Relaxed structures from a DFT study of N on Si's site at the single Shockley stacking fault (3,1) on (0001) in SiC (P63mc); 4H polytype

They can include metastable forms, forms that only their symmetry keeps from distorting, and reference structures, such as a clean host or a free molecule. Many lattices were held, and may come from another functional. Learned potentials proposed many of the starting structures, and made any amorphous part.

A periodic cell with the fault and a point defect at one site (144 C, 1 N and 143 Si atoms, charge +1), relaxed in r2SCAN:
288
Lattice="9.2277 -5.3276 0 0 10.6552 0 -1.538 -0.8879 30.2142" pbc="T T T"
Si 4.615 -2.663 0
Si 7.691 -2.663 0
Si 0.001 0 0.001
Si 3.077 0.001 0
Si 6.153 0 0.001
Si 1.539 2.664 0
Si 4.615 2.664 0.001
Si 7.691 2.664 0
Si 0.001 5.328 0
Si 3.077 5.328 0.001
Si 6.153 5.328 0
Si 1.539 7.992 0
C 4.616 -2.663 1.896
C 7.692 -2.663 1.897
C 0.001 0 1.897
C 3.078 0 1.897
C 6.154 0 1.897
C 1.54 2.664 1.896
C 4.616 2.664 1.897
C 7.691 2.664 1.897
C 0.002 5.328 1.897
C 3.078 5.329 1.897
C 6.153 5.328 1.897
C 1.54 7.992 1.897
Si 7.691 -4.439 2.519
Si 3.078 -1.775 2.519
Si 6.154 -1.776 2.519
Si 1.539 0.888 2.518
Si 4.616 0.888 2.518
Si 7.692 0.888 2.519
Si 0.002 3.552 2.519
Si 3.078 3.552 2.518
Si 6.154 3.552 2.519
Si 1.539 6.216 2.519
Si 4.616 6.216 2.519
Si 0.002 8.88 2.519
C 7.691 -4.439 4.412
C 3.078 -1.776 4.411
C 6.154 -1.776 4.412
C 1.539 0.888 4.41
C 4.616 0.888 4.41
C 7.692 0.888 4.412
C 0.001 3.552 4.411
C 3.077 3.552 4.41
C 6.154 3.552 4.411
C 1.539 6.216 4.412
C 4.616 6.216 4.412
C 0.001 8.879 4.412
Si 6.153 -3.552 5.041
Si 1.539 -0.888 5.037
Si 4.615 -0.888 5.037
Si 7.691 -0.887 5.039
Si 0.001 1.776 5.037
Si 3.077 1.776 5.036
Si 6.154 1.776 5.037
Si 1.539 4.44 5.037
Si 4.616 4.44 5.037
Si 7.692 4.44 5.039
Si 0.001 7.104 5.041
Si 3.077 7.103 5.039
C 6.153 -3.552 6.944
C 1.539 -0.889 6.937
C 4.614 -0.888 6.937
C 7.69 -0.888 6.939
C 0.001 1.776 6.937
C 3.077 1.776 6.935
C 6.153 1.776 6.937
C 1.538 4.439 6.937
C 4.615 4.439 6.937
C 7.692 4.44 6.939
C 0.001 7.103 6.944
C 3.077 7.102 6.939
Si 7.693 -4.44 7.559
Si 3.077 -1.777 7.554
Si 6.152 -1.774 7.559
Si 1.539 0.888 7.551
Si 4.615 0.888 7.551
Si 7.688 0.887 7.559
Si 0 3.552 7.554
Si 3.077 3.552 7.551
Si 6.153 3.552 7.554
Si 1.54 6.213 7.559
Si 4.613 6.214 7.559
Si 0.002 8.881 7.559
C 3.077 -1.778 9.449
C 1.541 0.889 9.446
C 4.612 0.889 9.446
C 3.077 3.549 9.446
C -0.001 3.552 9.449
C 6.154 3.552 9.449
C 7.695 -4.439 9.457
C 6.15 -1.772 9.457
C 7.685 0.888 9.457
C 1.541 6.211 9.457
C 4.612 6.211 9.457
C 0.004 8.883 9.457
Si 4.613 -2.667 10.076
Si 7.689 -2.661 10.076
Si 0.011 0.006 10.084
Si 3.077 -0.001 10.065
Si 6.142 0.006 10.084
Si 1.538 2.664 10.065
Si 4.615 2.664 10.065
Si 7.692 2.667 10.076
Si -0.003 5.328 10.076
Si 3.077 5.315 10.084
Si 6.156 5.328 10.076
Si 1.54 7.988 10.076
C 4.611 -2.672 11.975
C 7.685 -2.657 11.975
C 0.025 0.014 12.004
C 3.076 -0.005 11.966
C 6.128 0.014 12.004
C 1.535 2.666 11.966
C 4.618 2.666 11.965
C 7.696 2.671 11.975
C -0.009 5.329 11.975
C 3.076 5.299 12.004
C 6.161 5.329 11.975
C 1.542 7.983 11.975
Si 7.699 -4.432 12.593
Si 3.076 -1.784 12.588
Si 6.141 -1.773 12.593
Si 1.579 0.911 12.599
Si 4.573 0.911 12.599
Si 7.681 0.896 12.594
Si 3.076 3.504 12.599
Si -0.006 3.555 12.588
Si 6.159 3.555 12.588
Si 1.536 6.204 12.593
Si 4.617 6.204 12.593
Si 0.012 8.883 12.593
C 7.725 -4.43 14.481
C 3.076 -1.791 14.479
C 6.126 -1.751 14.481
C 7.655 0.898 14.481
C 1.698 0.98 14.543
C 4.454 0.98 14.543
C 3.076 3.368 14.542
C -0.012 3.559 14.479
C 6.165 3.559 14.479
C 1.547 6.18 14.481
C 4.606 6.18 14.481
C 0.027 8.904 14.481
Si 6.152 -3.552 15.111
Si 1.581 -0.875 15.123
Si 4.571 -0.875 15.123
Si 7.675 -0.879 15.108
Si 0.033 1.806 15.123
N 3.076 1.775 15.107
Si 6.119 1.806 15.123
Si 1.528 4.396 15.123
Si 4.624 4.396 15.123
Si 7.705 4.448 15.108
Si 0 7.103 15.111
Si 3.076 7.086 15.108
C 3.076 1.775 16.79
C 6.152 -3.552 16.99
C 1.537 -0.893 16.99
C 4.614 -0.893 16.99
C 7.687 -0.887 16.988
C -0.005 1.777 16.99
C 6.156 1.777 16.99
C 1.534 4.442 16.99
C 4.617 4.442 16.99
C 7.692 4.441 16.988
C 0 7.103 16.99
C 3.076 7.1 16.988
Si 4.613 -2.671 17.625
Si 7.685 -2.66 17.625
Si -0.001 -0.001 17.623
Si 3.075 -0.006 17.575
Si 6.152 -0.001 17.623
Si 1.533 2.666 17.574
Si 4.618 2.666 17.574
Si 7.694 2.667 17.625
Si -0.006 5.329 17.625
Si 3.076 5.328 17.623
Si 6.157 5.329 17.625
Si 1.539 7.985 17.625
C 4.612 -2.663 19.508
C 7.69 -2.665 19.508
C -0.003 -0.002 19.504
C 3.075 0.018 19.472
C 6.153 -0.002 19.504
C 1.553 2.654 19.472
C 4.596 2.653 19.472
C 7.687 2.663 19.508
C 0 5.326 19.508
C 3.075 5.329 19.504
C 6.15 5.326 19.508
C 1.537 7.992 19.508
Si 6.151 -3.553 20.145
Si 1.538 -0.884 20.131
Si 4.612 -0.884 20.131
Si 7.69 -0.89 20.144
Si 0.003 1.773 20.131
Si 3.074 1.775 20.134
Si 6.146 1.773 20.131
Si 1.54 4.436 20.131
Si 4.609 4.436 20.131
Si 7.687 4.438 20.144
Si -0.001 7.102 20.145
Si 3.075 7.104 20.144
C 6.15 -3.553 22.03
C 1.541 -0.887 22.021
C 4.609 -0.887 22.021
C 7.687 -0.888 22.029
C 0.002 1.777 22.021
C 3.074 1.775 22.022
C 6.147 1.777 22.021
C 1.536 4.434 22.021
C 4.613 4.434 22.021
C 7.69 4.44 22.029
C -0.001 7.102 22.03
C 3.075 7.101 22.029
Si 4.612 -2.664 22.657
Si 7.69 -2.664 22.657
Si 0.001 0 22.655
Si 3.075 0 22.657
Si 6.148 0.001 22.655
Si 1.538 2.662 22.657
Si 4.612 2.662 22.657
Si 7.687 2.663 22.657
Si -0.001 5.326 22.657
Si 3.075 5.324 22.655
Si 6.15 5.326 22.657
Si 1.538 7.991 22.657
C 4.613 -2.663 24.54
C 7.69 -2.665 24.541
C 0 0 24.539
C 3.075 0 24.54
C 6.15 0 24.539
C 1.538 2.663 24.54
C 4.612 2.663 24.54
C 7.688 2.663 24.54
C 0 5.326 24.541
C 3.075 5.326 24.539
C 6.15 5.326 24.54
C 1.537 7.992 24.54
Si 7.689 -4.441 25.175
Si 3.075 -1.776 25.177
Si 6.152 -1.776 25.175
Si 1.538 0.888 25.177
Si 4.613 0.888 25.177
Si 7.689 0.887 25.175
Si 0 3.551 25.177
Si 3.075 3.551 25.176
Si 6.151 3.551 25.177
Si 1.538 6.215 25.175
Si 4.613 6.215 25.175
Si -0.001 8.879 25.175
C 7.69 -4.44 27.068
C 3.076 -1.775 27.069
C 6.152 -1.776 27.068
C 1.538 0.888 27.069
C 4.614 0.888 27.069
C 7.69 0.888 27.068
C 0.001 3.552 27.069
C 3.076 3.552 27.069
C 6.152 3.552 27.069
C 1.538 6.216 27.068
C 4.614 6.216 27.068
C 0 8.88 27.068
Si 4.614 -2.663 27.695
Si 7.69 -2.664 27.695
Si 0 0 27.695
Si 3.076 0 27.696
Si 6.152 0 27.695
Si 1.538 2.664 27.696
Si 4.614 2.664 27.696
Si 7.69 2.664 27.695
Si 0.001 5.328 27.695
Si 3.076 5.328 27.695
Si 6.152 5.328 27.695
Si 1.538 7.992 27.695
C 4.615 -2.663 29.583
C 7.691 -2.663 29.583
C 0.001 0.001 29.583
C 3.077 0.001 29.584
C 6.153 0.001 29.583
C 1.539 2.665 29.584
C 4.615 2.664 29.584
C 7.691 2.664 29.583
C 0.001 5.328 29.583
C 3.077 5.328 29.583
C 6.153 5.328 29.583
C 1.539 7.992 29.583

A periodic cell with the fault and a point defect at one site (144 C, 1 N and 143 Si atoms, charge +1), relaxed in r2SCAN:
288
Lattice="9.2277 -5.3276 0 0 10.6552 0 -1.538 -0.8879 30.2142" pbc="T T T"
Si 4.616 -2.664 -0.001
Si 7.692 -2.664 -0.001
Si 0.002 0 -0.001
Si 3.078 0 -0.001
Si 6.154 0 -0.001
Si 1.54 2.664 -0.001
Si 4.616 2.664 -0.001
Si 7.692 2.664 -0.001
Si 0.002 5.328 -0.001
Si 3.078 5.327 -0.001
Si 6.154 5.327 -0.001
Si 1.54 7.991 -0.001
C 4.615 -2.664 1.893
C 7.691 -2.664 1.893
C 0.002 0 1.893
C 3.077 0 1.893
C 6.153 0 1.893
C 1.539 2.663 1.893
C 4.615 2.663 1.893
C 7.691 2.663 1.893
C 0.001 5.327 1.893
C 3.077 5.327 1.893
C 6.153 5.327 1.893
C 1.539 7.991 1.893
Si 7.691 -4.44 2.517
Si 3.077 -1.776 2.517
Si 6.153 -1.776 2.517
Si 1.539 0.888 2.517
Si 4.615 0.887 2.517
Si 7.691 0.887 2.517
Si 0.001 3.551 2.517
Si 3.077 3.551 2.517
Si 6.153 3.551 2.517
Si 1.539 6.215 2.517
Si 4.615 6.215 2.517
Si 0.001 8.879 2.517
C 7.691 -4.44 4.407
C 3.077 -1.777 4.407
C 6.153 -1.777 4.407
C 1.539 0.887 4.407
C 4.615 0.887 4.407
C 7.691 0.887 4.407
C 0.001 3.551 4.407
C 3.077 3.551 4.407
C 6.153 3.551 4.407
C 1.539 6.215 4.407
C 4.615 6.215 4.407
C 0.001 8.878 4.407
Si 6.152 -3.553 5.036
Si 1.539 -0.889 5.036
Si 4.615 -0.889 5.036
Si 7.69 -0.889 5.036
Si 0.001 1.775 5.036
Si 3.077 1.775 5.036
Si 6.153 1.775 5.036
Si 1.539 4.439 5.036
Si 4.615 4.439 5.036
Si 7.69 4.439 5.036
Si 0.001 7.102 5.036
Si 3.076 7.103 5.036
C 6.151 -3.553 6.934
C 1.538 -0.889 6.934
C 4.614 -0.889 6.935
C 7.689 -0.89 6.935
C 0 1.774 6.934
C 3.076 1.775 6.934
C 6.152 1.774 6.935
C 1.538 4.438 6.935
C 4.614 4.439 6.935
C 7.69 4.438 6.934
C 0 7.102 6.934
C 3.075 7.102 6.935
Si 7.689 -4.441 7.553
Si 3.075 -1.777 7.554
Si 6.151 -1.777 7.555
Si 1.538 0.887 7.553
Si 4.614 0.887 7.555
Si 7.69 0.886 7.555
Si 0 3.55 7.553
Si 3.076 3.55 7.555
Si 6.152 3.551 7.553
Si 1.537 6.214 7.555
Si 4.613 6.215 7.555
Si 0 8.878 7.553
C 7.689 -4.441 9.447
C 3.075 -1.776 9.447
C 6.15 -1.777 9.449
C 1.538 0.887 9.447
C 4.614 0.888 9.449
C 7.69 0.886 9.449
C 0 3.549 9.447
C 3.077 3.55 9.449
C 6.152 3.551 9.447
C 1.536 6.213 9.449
C 4.613 6.216 9.449
C 0 8.878 9.447
Si 4.61 -2.663 10.076
Si 7.689 -2.664 10.072
Si 0 -0.001 10.069
Si 3.076 -0.001 10.072
Si 6.151 -0.001 10.073
Si 1.538 2.663 10.072
Si 4.617 2.665 10.076
Si 7.689 2.662 10.072
Si 0 5.323 10.076
Si 3.076 5.327 10.073
Si 6.151 5.327 10.072
Si 1.538 7.99 10.072
C 4.606 -2.66 11.982
C 7.687 -2.664 11.974
C 0 -0.001 11.97
C 3.077 0.001 11.974
C 6.152 -0.001 11.972
C 1.54 2.663 11.974
C 4.622 2.667 11.981
C 7.691 2.661 11.974
C 0 5.318 11.982
C 3.076 5.327 11.972
C 6.15 5.329 11.974
C 1.537 7.988 11.974
Si 7.688 -4.44 12.582
Si 3.065 -1.77 12.6
Si 6.148 -1.774 12.591
Si 1.539 0.888 12.582
Si 4.618 0.889 12.591
Si 7.69 0.883 12.591
Si 0 3.538 12.6
Si 3.08 3.553 12.591
Si 6.163 3.557 12.6
Si 1.538 6.21 12.591
Si 4.61 6.217 12.591
Si 0 8.877 12.582
C 7.686 -4.438 14.477
C 3.053 -1.763 14.515
C 6.144 -1.774 14.486
C 1.542 0.89 14.477
C 4.62 0.893 14.486
C 7.692 0.879 14.486
C 0 3.525 14.515
C 3.084 3.554 14.486
C 6.175 3.565 14.515
C 1.536 6.207 14.486
C 4.608 6.221 14.486
C 0 8.874 14.477
Si 6.145 -3.548 15.1
Si 1.498 -0.866 15.111
Si 4.605 -0.881 15.107
Si 7.688 -0.9 15.107
Si 0 1.729 15.111
Si 3.084 1.78 15.1
Si 6.163 1.779 15.107
Si 1.541 4.428 15.107
Si 4.623 4.447 15.107
Si 7.73 4.462 15.111
Si 0 7.094 15.1
Si 3.065 7.106 15.107
C 6.137 -3.544 16.99
C 4.577 -0.877 16.995
C 7.698 -0.926 16.995
C 3.091 1.784 16.99
C 6.18 1.801 16.996
C 1.53 4.402 16.995
C 4.651 4.45 16.996
C 0 7.085 16.99
C 3.048 7.129 16.995
C 1.376 -0.795 17.053
C 0 1.588 17.053
C 7.853 4.533 17.053
Si 4.597 -2.655 17.628
Si 7.676 -2.711 17.641
N 0 0 17.61
Si 3.043 0.035 17.641
Si 6.152 -0.001 17.63
Si 1.552 2.617 17.641
Si 4.631 2.673 17.628
Si 7.737 2.674 17.641
Si 0 5.308 17.628
Si 3.076 5.327 17.63
Si 6.185 5.362 17.641
Si 1.491 8.002 17.641
C 0 -0.001 19.324
C 4.611 -2.663 19.513
C 7.681 -2.664 19.513
C 3.081 0.007 19.514
C 6.152 -0.001 19.514
C 1.547 2.664 19.514
C 4.617 2.665 19.513
C 7.694 2.655 19.514
C 0 5.324 19.513
C 3.076 5.327 19.514
C 6.147 5.334 19.514
C 1.534 7.982 19.513
Si 1.544 -0.893 20.093
Si 4.616 -0.889 20.147
Si 7.689 -0.887 20.147
Si 0 1.783 20.093
Si 6.15 1.773 20.147
Si 1.539 4.441 20.147
Si 4.611 4.438 20.147
Si 7.683 4.435 20.093
Si 3.077 7.101 20.147
Si 6.146 -3.549 20.154
Si 3.082 1.779 20.154
Si 0 7.096 20.154
C 6.147 -3.55 22.032
C 1.523 -0.881 21.993
C 4.612 -0.888 22.031
C 7.69 -0.891 22.031
C 0 1.758 21.993
C 3.08 1.777 22.032
C 6.154 1.776 22.031
C 1.538 4.436 22.031
C 4.616 4.44 22.031
C 7.704 4.447 21.993
C 0 7.098 22.032
C 3.074 7.104 22.031
Si 0 -0.001 22.648
Si 4.611 -2.663 22.664
Si 7.69 -2.669 22.65
Si 3.072 0.001 22.65
Si 6.152 -0.001 22.662
Si 1.537 2.658 22.65
Si 4.617 2.665 22.664
Si 7.693 2.666 22.65
Si 0 5.323 22.664
Si 3.076 5.327 22.662
Si 6.156 5.328 22.65
Si 1.534 7.993 22.65
C 4.615 -2.665 24.542
C 7.694 -2.667 24.533
C 0 -0.001 24.531
C 3.072 -0.003 24.533
C 6.152 -0.001 24.541
C 1.534 2.66 24.533
C 4.614 2.663 24.542
C 7.69 2.668 24.533
C 0 5.327 24.542
C 3.076 5.327 24.541
C 6.157 5.324 24.533
C 1.538 7.996 24.533
Si 7.692 -4.441 25.173
Si 3.076 -1.776 25.176
Si 6.155 -1.778 25.175
Si 1.537 0.886 25.173
Si 4.612 0.886 25.175
Si 7.69 0.89 25.175
Si 3.074 3.55 25.175
Si 0 3.551 25.176
Si 6.153 3.551 25.176
Si 1.539 6.217 25.175
Si 4.617 6.213 25.175
Si 0.001 8.881 25.173
C 7.692 -4.441 27.064
C 3.077 -1.776 27.066
C 6.155 -1.777 27.065
C 1.539 0.887 27.064
C 4.614 0.886 27.065
C 7.691 0.889 27.065
C 0.001 3.551 27.066
C 3.075 3.55 27.065
C 6.153 3.551 27.066
C 1.539 6.217 27.065
C 4.617 6.214 27.065
C 0.001 8.88 27.064
Si 4.616 -2.665 27.693
Si 7.692 -2.665 27.694
Si 0.001 0 27.694
Si 3.076 -0.001 27.694
Si 6.153 0 27.693
Si 1.539 2.663 27.694
Si 4.614 2.663 27.693
Si 7.691 2.664 27.694
Si 0.001 5.328 27.693
Si 3.077 5.327 27.693
Si 6.154 5.327 27.694
Si 1.539 7.992 27.694
C 4.616 -2.664 29.579
C 7.692 -2.664 29.58
C 0.002 0 29.58
C 3.077 0 29.58
C 6.154 0 29.579
C 1.54 2.663 29.58
C 4.616 2.664 29.579
C 7.692 2.664 29.58
C 0.002 5.328 29.579
C 3.078 5.328 29.579
C 6.154 5.328 29.58
C 1.54 7.992 29.58

A periodic cell with the fault and a point defect at one site (144 C, 1 N and 143 Si atoms, charge +1), relaxed in r2SCAN:
288
Lattice="9.2277 -5.3276 0 0 10.6552 0 -1.538 -0.8879 30.2142" pbc="T T T"
Si 4.615 -2.664 0.002
Si 7.69 -2.663 0.002
Si 0 0 0.001
Si 3.077 0 0.001
Si 6.153 0 0.002
Si 1.539 2.664 0.001
Si 4.615 2.664 0.002
Si 7.69 2.664 0.002
Si 0.001 5.328 0.002
Si 3.076 5.328 0.002
Si 6.152 5.328 0.002
Si 1.539 7.992 0.002
C 4.616 -2.664 1.9
C 7.691 -2.664 1.9
C 0.001 0 1.899
C 3.077 0 1.899
C 6.153 0 1.9
C 1.539 2.664 1.899
C 4.615 2.664 1.9
C 7.69 2.664 1.9
C 0.001 5.329 1.901
C 3.077 5.329 1.9
C 6.152 5.328 1.9
C 1.539 7.992 1.9
Si 7.69 -4.44 2.519
Si 3.077 -1.776 2.519
Si 6.153 -1.776 2.521
Si 1.539 0.888 2.518
Si 4.615 0.888 2.519
Si 7.691 0.888 2.521
Si 0.001 3.553 2.519
Si 3.077 3.553 2.519
Si 6.152 3.552 2.521
Si 1.539 6.216 2.521
Si 4.615 6.216 2.521
Si 0 8.879 2.519
C 7.69 -4.44 4.413
C 3.078 -1.776 4.413
C 6.153 -1.776 4.417
C 1.539 0.888 4.412
C 4.615 0.888 4.413
C 7.691 0.888 4.417
C 0.001 3.553 4.413
C 3.076 3.553 4.413
C 6.152 3.551 4.417
C 1.539 6.217 4.417
C 4.615 6.216 4.417
C 0 8.879 4.413
Si 6.154 -3.553 5.042
Si 1.539 -0.889 5.034
Si 4.614 -0.888 5.04
Si 7.692 -0.888 5.042
Si 0 1.777 5.034
Si 3.078 1.777 5.034
Si 6.152 1.775 5.042
Si 1.539 4.44 5.04
Si 4.613 4.439 5.042
Si 7.691 4.44 5.04
Si 0 7.105 5.042
Si 3.077 7.105 5.042
C 6.155 -3.555 6.945
C 1.538 -0.889 6.934
C 4.614 -0.888 6.942
C 7.694 -0.89 6.945
C 0 1.776 6.934
C 3.077 1.776 6.934
C 6.149 1.773 6.945
C 1.538 4.439 6.942
C 4.61 4.438 6.945
C 7.69 4.439 6.942
C -0.001 7.107 6.945
C 3.077 7.107 6.945
Si 1.538 0.888 7.532
Si 7.695 -4.442 7.56
Si 3.075 -1.77 7.56
Si 6.153 -1.777 7.557
Si 4.608 0.886 7.56
Si 7.69 0.888 7.56
Si 0.005 3.548 7.56
Si 3.072 3.548 7.56
Si 6.151 3.551 7.557
Si 1.538 6.217 7.557
Si 4.614 6.215 7.56
Si 0.001 8.885 7.56
C 6.151 -1.776 9.45
C 1.538 0.888 9.419
C 6.153 3.552 9.449
C 1.538 6.214 9.45
C 7.704 -4.442 9.465
C 3.07 -1.763 9.465
C 4.6 0.885 9.465
C 7.69 0.887 9.457
C 0.009 3.54 9.465
C 3.068 3.54 9.465
C 4.614 6.215 9.457
C 0.006 8.892 9.465
Si 4.609 -2.657 10.073
Si 7.686 -2.662 10.077
Si 0.036 0.02 10.08
Si 3.04 0.02 10.081
Si 6.144 0 10.073
Si 1.538 2.622 10.08
Si 4.618 2.665 10.077
Si 7.695 2.67 10.073
Si 0.004 5.319 10.073
Si 3.073 5.319 10.073
Si 6.16 5.328 10.073
Si 1.538 7.987 10.077
C 7.674 -2.655 11.972
C 4.587 -2.635 11.968
C 6.114 0.009 11.968
C 0.168 0.097 12.03
C 2.908 0.097 12.031
C 1.538 2.469 12.03
C 4.63 2.672 11.972
C 7.717 2.692 11.968
C 0.012 5.29 11.968
C 3.065 5.289 11.968
C 6.191 5.336 11.967
C 1.538 7.973 11.972
Si 7.724 -4.409 12.609
Si 3.032 -1.763 12.609
Si 6.136 -1.767 12.598
N 1.538 0.887 12.593
Si 4.581 0.919 12.609
Si 7.69 0.888 12.592
Si -0.01 3.507 12.609
Si 3.087 3.507 12.609
Si 6.168 3.561 12.597
Si 1.538 6.197 12.598
Si 4.614 6.215 12.592
Si 0.044 8.892 12.609
C 1.539 0.888 14.274
C 7.686 -4.439 14.477
C 3.078 -1.78 14.477
C 6.149 -1.774 14.477
C 4.618 0.889 14.476
C 7.69 0.888 14.472
C -0.002 3.555 14.477
C 3.079 3.554 14.477
C 6.156 3.554 14.477
C 1.538 6.211 14.477
C 4.614 6.215 14.472
C 0 8.875 14.477
Si 6.147 -3.549 15.105
Si 1.539 -0.894 15.056
Si 4.615 -0.888 15.107
Si 7.685 -0.885 15.105
Si -0.005 1.779 15.055
Si 3.082 1.779 15.055
Si 6.157 1.778 15.105
Si 1.538 4.44 15.107
Si 4.619 4.442 15.105
Si 7.69 4.439 15.107
Si 0 7.098 15.105
Si 3.076 7.098 15.105
C 1.538 -0.867 16.948
C 0.018 1.765 16.948
C 3.057 1.765 16.947
C 6.152 -3.554 16.983
C 4.613 -0.888 16.984
C 7.691 -0.888 16.983
C 6.151 1.774 16.983
C 1.538 4.439 16.984
C 4.612 4.439 16.983
C 7.69 4.439 16.984
C -0.001 7.104 16.983
C 3.077 7.104 16.983
Si 4.615 -2.664 17.621
Si 7.695 -2.668 17.604
Si 0.001 0 17.609
Si 3.075 0 17.609
Si 6.152 -0.002 17.621
Si 1.538 2.662 17.609
Si 4.608 2.66 17.604
Si 7.688 2.664 17.621
Si 0.001 5.328 17.621
Si 3.075 5.328 17.621
Si 6.151 5.326 17.621
Si 1.538 7.998 17.604
C 4.614 -2.664 19.506
C 7.695 -2.668 19.495
C 0 0 19.498
C 3.073 0 19.498
C 6.151 -0.002 19.506
C 1.537 2.662 19.497
C 4.607 2.659 19.495
C 7.687 2.663 19.506
C 0 5.328 19.506
C 3.074 5.328 19.506
C 6.15 5.325 19.506
C 1.537 7.998 19.495
Si 6.153 -3.554 20.138
Si 1.537 -0.886 20.138
Si 4.612 -0.888 20.139
Si 7.69 -0.89 20.138
Si 0.001 1.774 20.138
Si 3.072 1.774 20.137
Si 6.148 1.774 20.138
Si 1.537 4.438 20.139
Si 4.611 4.437 20.138
Si 7.689 4.439 20.139
Si -0.001 7.105 20.138
Si 3.074 7.105 20.138
C 6.151 -3.552 22.027
C 1.536 -0.888 22.027
C 4.611 -0.888 22.028
C 7.688 -0.89 22.028
C -0.001 1.775 22.027
C 3.074 1.775 22.027
C 6.149 1.776 22.027
C 1.537 4.438 22.028
C 4.612 4.438 22.027
C 7.689 4.44 22.028
C 0 7.103 22.028
C 3.073 7.103 22.028
Si 4.612 -2.664 22.657
Si 7.689 -2.665 22.658
Si -0.001 0 22.658
Si 3.074 0 22.658
Si 6.15 -0.001 22.657
Si 1.537 2.663 22.658
Si 4.612 2.663 22.658
Si 7.689 2.663 22.657
Si -0.001 5.327 22.657
Si 3.074 5.327 22.657
Si 6.151 5.327 22.657
Si 1.537 7.991 22.658
C 4.613 -2.664 24.543
C 7.689 -2.664 24.544
C -0.001 0 24.544
C 3.074 0 24.544
C 6.151 0 24.543
C 1.537 2.663 24.544
C 4.612 2.663 24.543
C 7.688 2.663 24.543
C -0.001 5.327 24.543
C 3.075 5.327 24.543
C 6.15 5.327 24.543
C 1.537 7.992 24.544
Si 7.689 -4.44 25.177
Si 3.075 -1.776 25.177
Si 6.151 -1.776 25.177
Si 1.537 0.888 25.178
Si 4.613 0.888 25.177
Si 7.689 0.888 25.177
Si -0.001 3.552 25.177
Si 3.075 3.552 25.177
Si 6.151 3.551 25.177
Si 1.537 6.215 25.177
Si 4.613 6.215 25.177
Si -0.001 8.879 25.177
C 7.689 -4.44 27.072
C 3.076 -1.776 27.072
C 6.151 -1.776 27.071
C 1.538 0.888 27.072
C 4.613 0.888 27.072
C 7.689 0.888 27.071
C 0 3.552 27.072
C 3.076 3.552 27.072
C 6.151 3.552 27.071
C 1.538 6.216 27.071
C 4.613 6.216 27.071
C 0 8.879 27.072
Si 4.614 -2.664 27.696
Si 7.689 -2.664 27.696
Si 0 0 27.696
Si 3.076 0 27.697
Si 6.152 0 27.696
Si 1.538 2.664 27.696
Si 4.614 2.664 27.696
Si 7.689 2.664 27.696
Si 0 5.328 27.696
Si 3.076 5.328 27.696
Si 6.151 5.328 27.696
Si 1.538 7.991 27.696
C 4.614 -2.664 29.586
C 7.69 -2.663 29.587
C 0.001 0 29.586
C 3.077 0 29.587
C 6.152 0 29.587
C 1.539 2.664 29.587
C 4.614 2.664 29.586
C 7.69 2.664 29.587
C 0.001 5.328 29.587
C 3.076 5.328 29.587
C 6.152 5.328 29.587
C 1.539 7.992 29.587
